Relaxed point defects in ScBi2O4Br (P4/mmm)

Each is one defect in a periodic cell, named by the atoms that it adds and removes. Nearby atoms may have rearranged, and its site needn't be the most stable one. Unless it was free, the lattice is the bulk crystal's, which may come from another functional.

Pb in place of one Bi atom (Bi15Br8O32PbSc8, charge +1), loosely relaxed in r2SCAN:
64
Lattice="-7.564 -7.564 0 7.564 -7.564 0 0 -7.564 9.2074" pbc="T T T"
Sc -3.781 -11.349 0.02
Sc -0.037 -11.316 0.024
Sc 3.811 -11.312 0.026
Sc -3.754 -7.599 0.026
Sc 0.004 -7.564 0.01
Sc 3.783 -7.564 0.019
Sc 7.529 -7.594 0.024
Sc 0.004 -3.784 0.01
O -0.021 -13.237 1.283
O -1.893 -11.342 1.297
O 1.895 -11.324 1.283
O -3.776 -9.456 1.301
O 0.001 -9.453 1.29
O 3.79 -9.454 1.3
O -5.669 -7.586 1.285
O -1.891 -7.565 1.296
O 1.895 -7.563 1.285
O 5.673 -7.569 1.297
O -3.763 -5.673 1.285
O 0.005 -5.674 1.286
O 3.786 -5.674 1.287
O -1.889 -3.781 1.295
O 1.895 -3.784 1.286
O 0.002 -1.893 1.29
Pb 1.88 -13.236 2.364
Bi -1.884 -9.454 2.449
Bi 5.681 -9.458 2.449
Bi 1.893 -9.438 2.449
Bi -1.864 -5.673 2.45
Bi 1.894 -5.674 2.441
Bi -1.9 -13.238 2.451
Bi -5.672 -9.473 2.452
Br 0.048 -15.078 4.529
Br 3.741 -15.089 4.543
Br 0.053 -11.396 4.527
Br 3.739 -11.386 4.541
Br -0.002 -18.912 4.626
Br -3.78 -15.118 4.638
Br -3.78 -11.355 4.638
Br -0.002 -7.573 4.629
Bi -1.899 -17.019 6.786
Bi 1.887 -17.024 6.797
Bi -1.897 -13.238 6.798
Bi 1.89 -13.239 6.797
Bi 5.67 -13.238 6.799
Bi -1.899 -9.458 6.786
Bi 1.887 -9.454 6.798
Bi -5.679 -13.237 6.86
O -1.897 -18.903 7.94
O -3.782 -17.019 7.944
O -0.011 -17.014 7.935
O 3.783 -17.022 7.943
O -1.893 -15.132 7.944
O 1.889 -15.133 7.938
O 5.668 -15.137 7.94
O -0.005 -13.239 7.936
O 3.782 -13.239 7.94
O -1.893 -11.345 7.944
O 1.89 -11.344 7.938
O -0.011 -9.463 7.936
O -0.017 -20.802 7.981
O 1.882 -18.902 7.981
O -5.681 -15.137 7.981
O -3.78 -13.238 7.978
